Relaxed structures from a DFT study of ZrCp(NMe2)3 adsorbed on β-Si3N4(0001) with 6.0 OH and 6.0 NH per nm²

They can include metastable forms and reference structures, such as a clean host or a free molecule. Learned potentials proposed many of the starting structures, and made any amorphous part.

A slab (C11H59N63O9Si45Zr), relaxed in r2SCAN+rVV10 with the first 60 atoms held:
188
Lattice="13.1581 0 0 -6.5791 11.3953 0 0 0 32" pbc="T T F"
H 10.907 0.976 5
H 6.859 1.361 5
H 1.971 1.461 5
H 4.328 4.775 5
H 0.28 5.159 5
H 8.55 5.26 5
H -2.251 8.573 5
H 6.859 8.957 5
H 1.971 9.058 5
H 4.546 1.866 5.36
H -0.657 2.727 5.36
H 9.268 3.005 5.359
H -2.033 5.664 5.36
H 5.922 6.525 5.36
H 2.689 6.803 5.359
H 4.546 9.463 5.36
H -0.657 10.323 5.36
H -3.89 10.602 5.359
N 8.772 0 6.197
Si 10.487 0.212 6.197
Si 7.731 1.379 6.197
Si 1.52 2.207 6.197
N -0.203 2.392 6.197
N 4.609 2.426 6.197
N 8.752 2.779 6.197
N 2.193 3.798 6.197
Si 3.908 4.011 6.197
Si 1.152 5.177 6.197
Si 8.099 6.006 6.197
N -1.97 6.225 6.197
N 6.376 6.191 6.197
N 2.173 6.577 6.197
N -4.386 7.597 6.197
Si -2.672 7.809 6.197
Si 7.731 8.975 6.197
Si 1.52 9.804 6.197
N -0.203 9.989 6.197
N 4.609 10.023 6.197
N -4.406 10.375 6.197
N 4.386 0 7.649
N 10.985 1.02 7.649
N 1.97 1.372 7.649
N 6.782 1.406 7.649
Si 5.059 1.591 7.649
Si -1.152 2.42 7.649
Si 9.251 3.586 7.649
N -2.193 3.799 7.649
N 4.406 4.818 7.649
N 0.203 5.205 7.649
N 8.549 5.171 7.649
Si -1.52 5.389 7.649
Si 5.427 6.218 7.649
Si 2.672 7.384 7.649
N 4.386 7.597 7.649
N -2.173 8.617 7.649
N 1.97 8.969 7.649
N 6.782 9.003 7.649
Si 5.059 9.188 7.649
Si -1.152 10.017 7.649
Si -3.908 11.183 7.649
N 8.774 0.004 9.122
Si 10.493 0.201 9.099
Si 7.739 1.39 9.102
Si 1.504 2.208 9.098
N -0.222 2.4 9.101
N 4.616 2.408 9.101
N 8.767 2.791 9.099
N 2.193 3.798 9.125
Si 3.915 3.993 9.098
Si 1.16 5.19 9.097
Si 8.084 6.007 9.097
N -1.968 6.21 9.1
N 6.357 6.19 9.101
N 2.188 6.589 9.101
N 8.765 7.595 9.116
Si -2.671 7.801 9.107
Si 7.738 8.986 9.094
Si 1.51 9.807 9.099
N -0.214 9.995 9.099
N 4.614 10.008 9.098
N -4.401 10.388 9.094
N 1.937 1.37 10.55
N 0.22 5.233 10.549
N -2.192 8.6 10.549
N 1.99 8.991 10.545
N 6.794 9.029 10.545
N 10.999 0.996 10.553
N 6.8 1.424 10.556
Si 5.079 1.571 10.561
Si -1.165 2.413 10.564
Si 9.249 3.602 10.561
N 4.418 4.785 10.554
N 8.521 5.171 10.55
Si -1.504 5.407 10.572
Si 5.416 6.196 10.562
Si 2.67 7.408 10.559
Si 5.073 9.181 10.557
Si -1.165 9.987 10.563
Si -3.909 11.195 10.554
N -2.197 11.389 10.636
N -2.19 3.81 10.669
N 4.392 7.59 10.665
N -0.163 9.961 11.935
Si 10.464 0.22 12.016
Si 7.721 1.353 12.032
Si 1.535 2.21 12.016
N -0.169 2.425 11.974
N 4.564 2.427 11.97
N 8.772 2.723 11.961
Si 3.894 4.006 12.017
Si 1.157 5.154 12.009
Si 8.12 6.022 12.009
N 6.409 6.208 11.976
N -2.007 6.266 11.987
N 2.185 6.532 11.972
Si 7.737 8.958 11.999
Si 1.514 9.81 12.017
N 4.565 10.034 11.974
N -4.388 10.334 11.974
N 8.764 7.597 12.147
Si -2.665 7.878 12.079
N 2.195 3.792 12.155
N 2.189 11.389 12.163
H 4.095 1.799 12.623
H 9.548 2.623 12.615
H -0.46 3.161 12.618
H -2.508 5.634 12.61
H 2.969 6.42 12.615
H 6.11 6.946 12.614
H 4.059 9.412 12.606
H -3.562 10.142 12.56
H -0.737 9.751 12.759
H 1.945 0.387 13.114
H 5.974 9.561 13.134
H 11.854 1.42 13.192
H 6.011 2.016 13.188
H 8.472 4.223 13.198
H 5.279 5.207 13.19
H -0.586 5.728 13.169
H 1.886 8.007 13.178
O 10.949 1.082 13.319
O 2.047 1.344 13.304
O 4.372 4.874 13.317
O 0.157 5.108 13.298
O 8.636 5.176 13.319
O -2.255 8.789 13.31
O 2.024 8.961 13.325
O 6.729 8.96 13.296
O 6.774 1.433 13.352
H -0.185 7.897 14.416
H -3.143 8.731 14.681
H -0.947 10.224 14.932
H -4.992 10.266 14.925
H -2.162 6.2 14.997
H 7.72 7.992 15.215
H -3.405 10.965 15.33
H 5.601 0.513 15.43
C -0.326 7.405 15.367
H 0.535 10.996 15.526
N -3.562 8.88 15.648
C -4.156 10.234 15.629
C -1.388 6.521 15.68
C -0.55 10.931 15.678
H 8.968 6.864 15.77
C 8.556 7.862 15.905
C 0.463 7.572 16.525
H 1.344 8.191 16.603
H -4.537 10.499 16.617
H 8.191 7.96 16.931
C -1.257 6.137 17.029
Zr -1.721 8.668 16.991
N -0.91 10.522 17.028
H -1.92 5.476 17.566
C -0.124 6.802 17.561
H 5.753 1.04 17.898
C 6.165 0.031 18.036
H 7.26 0.121 17.992
H -3.205 10.317 18.41
H 0.238 6.729 18.576
N -2.471 8.384 18.862
H -0.687 11.076 19.032
C -3.278 9.551 19.193
H -4.341 9.294 19.309
H -1.885 6.551 19.683
C -2.503 7.412 19.927
H -3.526 7.056 20.112
H -2.941 10.022 20.126
H -2.136 7.843 20.869

A slab (C11H59N63O9Si45Zr), relaxed in r2SCAN+rVV10 with the first 60 atoms held:
188
Lattice="13.1581 0 0 -6.5791 11.3953 0 0 0 32" pbc="T T F"
H 10.907 0.976 5
H 6.859 1.361 5
H 1.971 1.461 5
H 4.328 4.775 5
H 0.28 5.159 5
H 8.55 5.26 5
H -2.251 8.573 5
H 6.859 8.957 5
H 1.971 9.058 5
H 4.546 1.866 5.36
H -0.657 2.727 5.36
H 9.268 3.005 5.359
H -2.033 5.664 5.36
H 5.922 6.525 5.36
H 2.689 6.803 5.359
H 4.546 9.463 5.36
H -0.657 10.323 5.36
H -3.89 10.602 5.359
N 8.772 0 6.197
Si 10.487 0.212 6.197
Si 7.731 1.379 6.197
Si 1.52 2.207 6.197
N -0.203 2.392 6.197
N 4.609 2.426 6.197
N 8.752 2.779 6.197
N 2.193 3.798 6.197
Si 3.908 4.011 6.197
Si 1.152 5.177 6.197
Si 8.099 6.006 6.197
N -1.97 6.225 6.197
N 6.376 6.191 6.197
N 2.173 6.577 6.197
N -4.386 7.597 6.197
Si -2.672 7.809 6.197
Si 7.731 8.975 6.197
Si 1.52 9.804 6.197
N -0.203 9.989 6.197
N 4.609 10.023 6.197
N -4.406 10.375 6.197
N 4.386 0 7.649
N 10.985 1.02 7.649
N 1.97 1.372 7.649
N 6.782 1.406 7.649
Si 5.059 1.591 7.649
Si -1.152 2.42 7.649
Si 9.251 3.586 7.649
N -2.193 3.799 7.649
N 4.406 4.818 7.649
N 0.203 5.205 7.649
N 8.549 5.171 7.649
Si -1.52 5.389 7.649
Si 5.427 6.218 7.649
Si 2.672 7.384 7.649
N 4.386 7.597 7.649
N -2.173 8.617 7.649
N 1.97 8.969 7.649
N 6.782 9.003 7.649
Si 5.059 9.188 7.649
Si -1.152 10.017 7.649
Si -3.908 11.183 7.649
N 8.774 0.003 9.123
Si 10.493 0.199 9.099
Si 7.737 1.389 9.102
Si 1.503 2.208 9.099
N -0.223 2.399 9.101
N 4.616 2.409 9.102
N 8.765 2.789 9.097
N 2.192 3.798 9.126
Si 3.915 3.994 9.098
Si 1.16 5.191 9.098
Si 8.085 6.008 9.096
N -1.969 6.209 9.098
N 6.358 6.19 9.1
N 2.19 6.589 9.1
N 8.766 7.595 9.116
Si -2.67 7.801 9.105
Si 7.739 8.987 9.098
Si 1.509 9.807 9.098
N -0.215 9.998 9.1
N 4.619 10.008 9.1
N -4.402 10.39 9.096
N 8.52 5.168 10.547
N -2.185 8.598 10.547
N 1.991 8.991 10.541
N 10.997 0.993 10.555
N 1.933 1.373 10.552
N 6.798 1.423 10.559
Si 5.076 1.573 10.563
Si -1.169 2.41 10.562
Si 9.247 3.6 10.558
N 4.417 4.787 10.554
N 0.219 5.236 10.55
Si -1.506 5.4 10.565
Si 5.417 6.197 10.562
Si 2.676 7.412 10.554
N 6.801 9.029 10.555
Si 5.081 9.184 10.562
Si -1.165 9.991 10.566
Si -3.912 11.198 10.557
N -2.199 11.392 10.636
N -2.192 3.806 10.662
N 4.396 7.593 10.663
N -0.165 9.972 11.941
Si 10.463 0.216 12.018
Si 7.721 1.351 12.033
Si 1.529 2.217 12.016
N -0.175 2.432 11.973
N 4.559 2.431 11.972
N 8.773 2.718 11.959
Si 3.889 4.01 12.018
Si 1.156 5.166 12.011
Si 8.12 6.021 12.006
N -2.01 6.249 11.983
N 6.41 6.21 11.976
N 2.196 6.534 11.965
Si 7.748 8.956 12.013
Si 1.509 9.806 12.014
N 4.57 10.035 11.977
N -4.379 10.331 11.976
N 8.773 7.59 12.141
Si -2.658 7.866 12.068
N 2.189 3.801 12.16
N 2.187 11.385 12.171
H 4.089 1.807 12.629
H 9.552 2.619 12.61
H -0.473 3.163 12.619
H -2.528 5.622 12.598
H 2.983 6.419 12.604
H 6.116 6.948 12.616
H 4.08 9.409 12.616
H -3.552 10.152 12.56
H -0.727 9.685 12.756
H -0.608 5.765 13.104
H 1.869 7.984 13.138
H 1.931 0.409 13.16
H 11.85 1.412 13.206
H 6.015 2.045 13.181
H 8.468 4.212 13.183
H 5.277 5.213 13.189
H 6.021 9.563 13.204
O 10.941 1.081 13.323
O 2.037 1.368 13.312
O 4.369 4.88 13.317
O 0.152 5.175 13.302
O 8.634 5.165 13.311
O -2.212 8.764 13.295
O 2.016 8.935 13.309
O 6.763 8.944 13.325
O 6.771 1.453 13.354
H 5.033 0.123 14.354
H -2.361 8.231 14.732
H -3.843 10.19 14.777
H -1.917 5.882 15.118
H 1.915 10.463 15.151
C 4.457 0.112 15.27
H 9.071 6.686 15.35
H -0.514 6.943 15.294
H 7.331 0.354 15.45
C -3.32 10.797 15.499
C -1.477 6.678 15.727
N -2.363 7.856 15.745
C 1.285 10.925 15.916
H 1.522 8.242 16.017
H -4.418 8.291 16.016
C -3.741 7.438 16.066
C 4.824 0.741 16.483
N 0.36 9.954 16.468
H 5.701 1.351 16.639
H -1.329 6.288 16.737
H 1.944 11.32 16.702
C -3.703 10.999 16.847
C 1.046 8.734 16.873
Zr -1.58 9.661 16.913
H -3.778 7.008 17.07
H 0.349 8.01 17.325
H -4.586 10.595 17.322
C 3.847 0.427 17.46
H 1.817 8.936 17.63
H 3.844 0.757 18.489
H -3.794 8.841 18.771
N -1.697 9.041 18.878
H 0.325 9.258 19.415
C -2.986 8.83 19.508
C -0.64 9.032 19.869
H -3.025 7.856 20.015
H -3.206 9.602 20.261
H -0.563 8.054 20.365
H -0.823 9.78 20.654

A slab (C11H59N63O9Si45Zr), relaxed in r2SCAN+rVV10 with the first 60 atoms held:
188
Lattice="13.1581 0 0 -6.5791 11.3953 0 0 0 32" pbc="T T F"
H 10.907 0.976 5
H 6.859 1.361 5
H 1.971 1.461 5
H 4.328 4.775 5
H 0.28 5.159 5
H 8.55 5.26 5
H -2.251 8.573 5
H 6.859 8.957 5
H 1.971 9.058 5
H 4.546 1.866 5.36
H -0.657 2.727 5.36
H 9.268 3.005 5.359
H -2.033 5.664 5.36
H 5.922 6.525 5.36
H 2.689 6.803 5.359
H 4.546 9.463 5.36
H -0.657 10.323 5.36
H -3.89 10.602 5.359
N 8.772 0 6.197
Si 10.487 0.212 6.197
Si 7.731 1.379 6.197
Si 1.52 2.207 6.197
N -0.203 2.392 6.197
N 4.609 2.426 6.197
N 8.752 2.779 6.197
N 2.193 3.798 6.197
Si 3.908 4.011 6.197
Si 1.152 5.177 6.197
Si 8.099 6.006 6.197
N -1.97 6.225 6.197
N 6.376 6.191 6.197
N 2.173 6.577 6.197
N -4.386 7.597 6.197
Si -2.672 7.809 6.197
Si 7.731 8.975 6.197
Si 1.52 9.804 6.197
N -0.203 9.989 6.197
N 4.609 10.023 6.197
N -4.406 10.375 6.197
N 4.386 0 7.649
N 10.985 1.02 7.649
N 1.97 1.372 7.649
N 6.782 1.406 7.649
Si 5.059 1.591 7.649
Si -1.152 2.42 7.649
Si 9.251 3.586 7.649
N -2.193 3.799 7.649
N 4.406 4.818 7.649
N 0.203 5.205 7.649
N 8.549 5.171 7.649
Si -1.52 5.389 7.649
Si 5.427 6.218 7.649
Si 2.672 7.384 7.649
N 4.386 7.597 7.649
N -2.173 8.617 7.649
N 1.97 8.969 7.649
N 6.782 9.003 7.649
Si 5.059 9.188 7.649
Si -1.152 10.017 7.649
Si -3.908 11.183 7.649
N 8.772 0 9.12
Si 10.493 0.196 9.091
Si 7.737 1.39 9.094
Si 1.516 2.206 9.127
N -0.213 2.394 9.102
N 4.609 2.408 9.099
N 8.766 2.788 9.096
N 2.195 3.8 9.118
Si 3.913 3.997 9.093
Si 1.162 5.186 9.093
Si 8.085 6.01 9.096
N -1.971 6.207 9.095
N 6.359 6.195 9.097
N 2.184 6.59 9.099
N -4.386 7.598 9.116
Si -2.667 7.797 9.1
Si 7.738 8.987 9.098
Si 1.499 9.807 9.097
N -0.226 9.994 9.103
N 4.612 10.003 9.099
N -4.402 10.396 9.11
N 11.004 0.992 10.536
N 6.791 1.429 10.54
N 4.419 4.795 10.538
N 0.212 5.229 10.539
N 8.522 5.17 10.544
N 1.94 8.973 10.547
N 6.792 8.983 10.54
N 1.952 1.4 10.607
Si 5.066 1.585 10.564
Si -1.151 2.402 10.564
Si 9.248 3.602 10.555
Si -1.509 5.383 10.553
Si 5.415 6.206 10.556
Si 2.661 7.405 10.56
N -2.168 8.589 10.554
Si 5.081 9.178 10.559
Si -1.18 10.004 10.565
Si -3.934 11.211 10.584
N 4.375 0.002 10.661
N -2.189 3.791 10.657
N 4.38 7.595 10.664
N -4.47 10.345 11.948
Si 10.455 0.217 11.986
Si 7.727 1.362 11.996
N -0.177 2.426 12.005
N 4.563 2.449 11.972
N 8.759 2.732 11.959
Si 3.883 4.025 11.999
Si 1.147 5.165 11.996
Si 8.115 6.01 12.012
N -2.029 6.229 11.955
N 6.41 6.215 11.967
N 2.167 6.546 11.972
Si -2.693 7.819 12.024
Si 7.729 8.953 12.012
Si 1.526 9.811 12.011
N -0.175 10.009 11.967
N 4.563 10.04 11.966
Si 1.552 2.198 12.133
N 2.187 3.819 12.13
N 8.768 7.59 12.146
N 2.183 11.393 12.136
H 9.537 2.616 12.608
H -0.459 3.218 12.587
H -2.504 5.608 12.609
H 2.951 6.435 12.617
H 6.122 6.953 12.611
H 4.086 9.417 12.618
H -0.486 10.708 12.641
H 4.114 1.841 12.659
H -4.154 10.748 12.823
H 11.797 1.541 13.015
H 5.284 5.249 13.133
O 10.924 1.144 13.243
H 6.01 1.956 13.24
H 8.453 4.213 13.203
H -0.593 5.756 13.18
H 1.876 8.038 13.239
H -1.279 8.94 13.24
H 6.015 9.535 13.228
O 6.755 1.335 13.301
O 4.376 4.917 13.276
O 0.146 5.13 13.296
O 8.63 5.164 13.311
O 6.737 8.89 13.311
O 2.054 8.99 13.321
O -2.178 8.595 13.354
O 2.004 1.489 13.504
H -2.07 11.257 13.695
H 0.005 1.444 14.378
H 2.24 4.757 14.621
C -2.37 11.172 14.749
H -3.385 10.747 14.753
H 5.22 11.014 14.968
H 6.96 10.63 15.117
H -1.738 10.408 15.214
N 4.277 1.047 15.448
N -0.099 1.274 15.374
H -1.146 3.103 15.405
H 6.386 0.922 15.473
C 6.146 11.239 15.505
H 10.986 1.677 15.617
H 4.596 3.976 15.577
C 2.409 4.29 15.573
Zr 2.357 1.739 15.708
C -1.204 2.117 15.866
C 5.557 1.231 16.111
C 3.654 3.88 16.09
H 5.713 2.275 16.376
H 0.365 4.19 16.434
C 1.416 3.972 16.527
H 6.01 10.989 16.553
H -1.135 2.237 16.947
H 5.611 0.64 17.038
H -2.716 10.612 17.082
N 2.062 0.312 17.239
C 3.432 3.308 17.366
C 2.05 3.378 17.64
C -3.502 10.833 17.795
H 0.234 1.121 17.933
H 4.18 2.88 18.016
H -3.946 9.875 18.106
C 1.023 0.437 18.241
H 1.567 3.029 18.538
H -6.021 10.86 18.467
H -3.032 11.266 18.695
H 1.428 0.814 19.196

A slab (C11H59N63O9Si45Zr), relaxed in r2SCAN+rVV10 with the first 60 atoms held:
188
Lattice="13.1581 0 0 -6.5791 11.3953 0 0 0 32" pbc="T T F"
H 10.907 0.976 5
H 6.859 1.361 5
H 1.971 1.461 5
H 4.328 4.775 5
H 0.28 5.159 5
H 8.55 5.26 5
H -2.251 8.573 5
H 6.859 8.957 5
H 1.971 9.058 5
H 4.546 1.866 5.36
H -0.657 2.727 5.36
H 9.268 3.005 5.359
H -2.033 5.664 5.36
H 5.922 6.525 5.36
H 2.689 6.803 5.359
H 4.546 9.463 5.36
H -0.657 10.323 5.36
H -3.89 10.602 5.359
N 8.772 0 6.197
Si 10.487 0.212 6.197
Si 7.731 1.379 6.197
Si 1.52 2.207 6.197
N -0.203 2.392 6.197
N 4.609 2.426 6.197
N 8.752 2.779 6.197
N 2.193 3.798 6.197
Si 3.908 4.011 6.197
Si 1.152 5.177 6.197
Si 8.099 6.006 6.197
N -1.97 6.225 6.197
N 6.376 6.191 6.197
N 2.173 6.577 6.197
N -4.386 7.597 6.197
Si -2.672 7.809 6.197
Si 7.731 8.975 6.197
Si 1.52 9.804 6.197
N -0.203 9.989 6.197
N 4.609 10.023 6.197
N -4.406 10.375 6.197
N 4.386 0 7.649
N 10.985 1.02 7.649
N 1.97 1.372 7.649
N 6.782 1.406 7.649
Si 5.059 1.591 7.649
Si -1.152 2.42 7.649
Si 9.251 3.586 7.649
N -2.193 3.799 7.649
N 4.406 4.818 7.649
N 0.203 5.205 7.649
N 8.549 5.171 7.649
Si -1.52 5.389 7.649
Si 5.427 6.218 7.649
Si 2.672 7.384 7.649
N 4.386 7.597 7.649
N -2.173 8.617 7.649
N 1.97 8.969 7.649
N 6.782 9.003 7.649
Si 5.059 9.188 7.649
Si -1.152 10.017 7.649
Si -3.908 11.183 7.649
N 8.773 -0.001 9.129
Si 10.494 0.198 9.098
Si 7.742 1.393 9.098
Si 1.505 2.209 9.097
N -0.218 2.389 9.096
N 4.619 2.412 9.1
N 8.764 2.793 9.101
N 2.197 3.794 9.115
Si 3.913 3.998 9.096
Si 1.158 5.182 9.107
Si 8.085 6.006 9.103
N -1.973 6.212 9.096
N 6.358 6.197 9.099
N 2.185 6.587 9.101
N 8.766 7.598 9.122
Si -2.671 7.8 9.095
Si 7.737 8.988 9.099
Si 1.504 9.803 9.1
N -0.221 9.997 9.1
N 4.61 10.002 9.101
N -4.399 10.391 9.099
N 4.419 4.795 10.547
N 0.225 5.199 10.546
N -2.205 8.629 10.536
N 11.002 0.99 10.55
N 1.938 1.375 10.551
N 6.803 1.431 10.555
Si 5.081 1.594 10.562
Si -1.161 2.412 10.559
Si 9.257 3.612 10.561
N -2.187 3.796 10.635
N 8.525 5.176 10.559
Si -1.491 5.392 10.559
Si 5.416 6.207 10.561
Si 2.649 7.387 10.575
N 1.933 8.967 10.556
N 6.794 9.028 10.554
Si 5.07 9.177 10.563
Si -1.177 10.009 10.552
Si -3.915 11.203 10.559
N 4.384 0.012 10.661
N 4.374 7.592 10.67
N -1.982 6.276 11.923
Si 10.47 0.219 12.011
Si 7.739 1.366 12.018
Si 1.53 2.227 12.012
N -0.18 2.428 11.983
N 4.572 2.446 11.975
N 8.773 2.734 11.969
Si 3.88 4.022 12.006
Si 8.132 6.011 12.036
N 6.419 6.233 11.962
N 2.154 6.526 11.993
Si -2.678 7.807 12.003
Si 7.733 8.956 12.017
Si 1.523 9.812 12.018
N -0.182 10.031 11.968
N 4.556 10.03 11.975
N -4.398 10.335 11.974
N 2.194 3.799 12.147
Si 1.083 5.152 12.079
N -4.381 7.601 12.164
N 2.191 11.392 12.168
H 4.077 1.82 12.61
H 9.551 2.647 12.623
H -0.427 3.232 12.58
H 2.95 6.4 12.619
H 6.115 6.954 12.616
H 4.068 9.407 12.618
H -3.61 10.217 12.611
H -0.475 10.773 12.604
H -1.492 5.891 12.738
H 11.845 1.503 13.099
H 1.88 7.991 13.136
H -1.292 9.037 13.135
H 1.886 0.415 13.175
H 6.002 1.967 13.185
H 8.409 4.207 13.212
H 5.284 5.226 13.167
H 5.997 9.558 13.189
O 10.969 1.1 13.294
O 2.051 1.368 13.309
O 6.746 1.351 13.318
O 4.377 4.894 13.304
O 0.061 5.054 13.282
O -2.184 8.675 13.306
O 2.016 8.946 13.314
O 6.743 8.945 13.32
O 8.543 5.158 13.363
H -0.343 5.424 14.728
H -2.363 6.735 14.811
H -0.168 7.71 14.954
H -0.399 0.789 15.103
H 1.239 3.827 15.057
H 2.731 4.747 15.18
H -2.598 5.038 15.242
H 2.739 2.985 15.415
H 10.555 1.734 15.551
C 2.186 3.908 15.625
C -2.132 5.972 15.557
N -0.671 5.787 15.682
C 0.023 7.081 15.827
H 1.021 1.452 15.919
H 1.099 6.914 15.906
C -0.037 1.22 16.042
N -0.796 2.408 16.398
C 10.943 2.107 16.505
H -2.562 6.29 16.509
H -0.321 7.608 16.717
H -0.137 0.445 16.816
H 10.368 2.999 16.77
N 1.952 4.101 17.052
Zr -0.05 4.155 17.142
H 10.749 1.339 17.269
H 3.771 5.083 17.439
H 3.799 3.336 17.699
C 3.176 4.234 17.801
H 10.332 4.614 18.606
H -1.238 6.773 18.625
H 2.965 4.387 18.858
C -1.789 4.633 18.905
C -0.946 5.774 18.91
C -1.034 3.53 19.362
C 0.325 5.378 19.373
H -1.389 2.516 19.461
H 1.192 6.014 19.47
C 0.277 3.988 19.638
H 1.096 3.378 19.988

A slab (C11H59N63O9Si45Zr), relaxed in r2SCAN+rVV10 with the first 60 atoms held:
188
Lattice="13.1581 0 0 -6.5791 11.3953 0 0 0 32" pbc="T T F"
H 10.907 0.976 5
H 6.859 1.361 5
H 1.971 1.461 5
H 4.328 4.775 5
H 0.28 5.159 5
H 8.55 5.26 5
H -2.251 8.573 5
H 6.859 8.957 5
H 1.971 9.058 5
H 4.546 1.866 5.36
H -0.657 2.727 5.36
H 9.268 3.005 5.359
H -2.033 5.664 5.36
H 5.922 6.525 5.36
H 2.689 6.803 5.359
H 4.546 9.463 5.36
H -0.657 10.323 5.36
H -3.89 10.602 5.359
N 8.772 0 6.197
Si 10.487 0.212 6.197
Si 7.731 1.379 6.197
Si 1.52 2.207 6.197
N -0.203 2.392 6.197
N 4.609 2.426 6.197
N 8.752 2.779 6.197
N 2.193 3.798 6.197
Si 3.908 4.011 6.197
Si 1.152 5.177 6.197
Si 8.099 6.006 6.197
N -1.97 6.225 6.197
N 6.376 6.191 6.197
N 2.173 6.577 6.197
N -4.386 7.597 6.197
Si -2.672 7.809 6.197
Si 7.731 8.975 6.197
Si 1.52 9.804 6.197
N -0.203 9.989 6.197
N 4.609 10.023 6.197
N -4.406 10.375 6.197
N 4.386 0 7.649
N 10.985 1.02 7.649
N 1.97 1.372 7.649
N 6.782 1.406 7.649
Si 5.059 1.591 7.649
Si -1.152 2.42 7.649
Si 9.251 3.586 7.649
N -2.193 3.799 7.649
N 4.406 4.818 7.649
N 0.203 5.205 7.649
N 8.549 5.171 7.649
Si -1.52 5.389 7.649
Si 5.427 6.218 7.649
Si 2.672 7.384 7.649
N 4.386 7.597 7.649
N -2.173 8.617 7.649
N 1.97 8.969 7.649
N 6.782 9.003 7.649
Si 5.059 9.188 7.649
Si -1.152 10.017 7.649
Si -3.908 11.183 7.649
N 8.772 0.001 9.12
Si 10.492 0.199 9.099
Si 7.74 1.391 9.097
Si 1.505 2.208 9.099
N -0.221 2.397 9.101
N 4.613 2.407 9.101
N 8.768 2.79 9.098
N 2.192 3.797 9.12
Si 3.913 3.995 9.096
Si 1.161 5.189 9.098
Si 8.084 6.008 9.097
N -1.965 6.208 9.101
N 6.358 6.195 9.1
N 2.187 6.589 9.1
N 8.77 7.597 9.114
Si -2.668 7.797 9.1
Si 7.74 8.988 9.098
Si 1.504 9.807 9.097
N -0.222 9.992 9.1
N 4.613 10.006 9.1
N -4.392 10.389 9.101
N 6.8 1.429 10.547
N 4.413 4.796 10.544
N 0.221 5.226 10.55
N 8.523 5.172 10.546
N 1.953 8.976 10.545
N 6.797 9.026 10.547
N 10.996 0.995 10.551
N 1.944 1.375 10.552
Si 5.08 1.587 10.567
Si -1.164 2.406 10.565
Si 9.247 3.604 10.562
Si -1.499 5.389 10.565
Si 5.414 6.203 10.563
Si 2.666 7.404 10.562
N -2.172 8.594 10.553
Si 5.078 9.185 10.563
Si -1.164 9.997 10.567
Si -3.913 11.199 10.568
N 4.387 0 10.669
N -2.191 3.801 10.664
N 4.387 7.597 10.664
Si 10.472 0.222 12.018
Si 7.735 1.358 12.008
Si 1.537 2.217 12.018
N -0.167 2.418 11.973
N 4.574 2.456 11.971
N 8.761 2.732 11.963
Si 3.887 4.028 12.011
Si 1.151 5.16 12.017
Si 8.114 6.013 12.011
N -2.002 6.247 11.976
N 6.41 6.208 11.97
N 2.175 6.536 11.969
Si -2.69 7.819 12.021
Si 7.731 8.952 12.013
Si 1.537 9.813 12.01
N -0.158 9.996 11.952
N 4.57 10.042 11.971
N -4.405 10.332 11.975
N 2.191 3.799 12.145
N 8.766 7.591 12.115
N 2.196 11.394 12.148
H 4.114 1.835 12.637
H 9.522 2.652 12.636
H -0.471 3.134 12.633
H -2.471 5.627 12.637
H 2.945 6.444 12.632
H 6.109 6.925 12.632
H 4.104 9.421 12.632
H -3.641 10.237 12.645
H -0.528 10.587 12.692
H 1.883 0.436 13.245
H 11.846 1.4 13.25
H -0.556 5.755 13.246
H 6.026 9.548 13.248
O 10.929 1.088 13.325
O 6.772 1.338 13.322
O 2.063 1.388 13.324
H 6.065 1.999 13.282
H 8.431 4.25 13.28
O 4.325 4.921 13.306
O 0.173 5.118 13.323
H 5.249 5.215 13.251
O 8.646 5.195 13.321
H 1.866 8.045 13.26
O 6.75 8.905 13.317
O 2.071 8.992 13.32
O -2.351 8.668 13.363
H -1.456 8.912 13.622
H 4.663 0.386 14.36
H 0.405 10.424 14.743
H 6.369 3.679 14.766
H 3.957 2.955 15.088
H 8.325 0.885 15.205
C -1.694 11.094 15.162
C -0.487 10.373 15.349
C 6.491 3.568 15.858
H 2.888 11.174 15.991
C 8.932 0.735 16.101
H 9.694 1.53 16.113
H 7.528 3.293 16.055
C 4.203 2.925 16.16
C -2.558 10.785 16.234
H 6.311 4.562 16.292
N 5.589 2.582 16.406
H -3.555 11.174 16.378
C -0.616 9.617 16.542
H 3.531 2.204 16.634
H 3.959 3.917 16.568
H 0.144 8.975 16.963
C -1.888 9.88 17.089
Zr 6.066 0.742 17.198
N 8.117 0.778 17.299
H -2.286 9.466 18.003
C 8.93 0.669 18.492
H 9.663 1.488 18.546
H 2.921 11.122 18.513
H 4.655 2.789 19.106
N 5.501 0.874 19.171
H 8.308 0.717 19.386
H -0.341 10.345 19.595
C 4.766 1.952 19.797
H 3.763 1.632 20.117
C -0.908 11.151 20.072
H -1.871 10.732 20.404
H 5.287 2.322 20.692
H 6.227 0.051 20.974
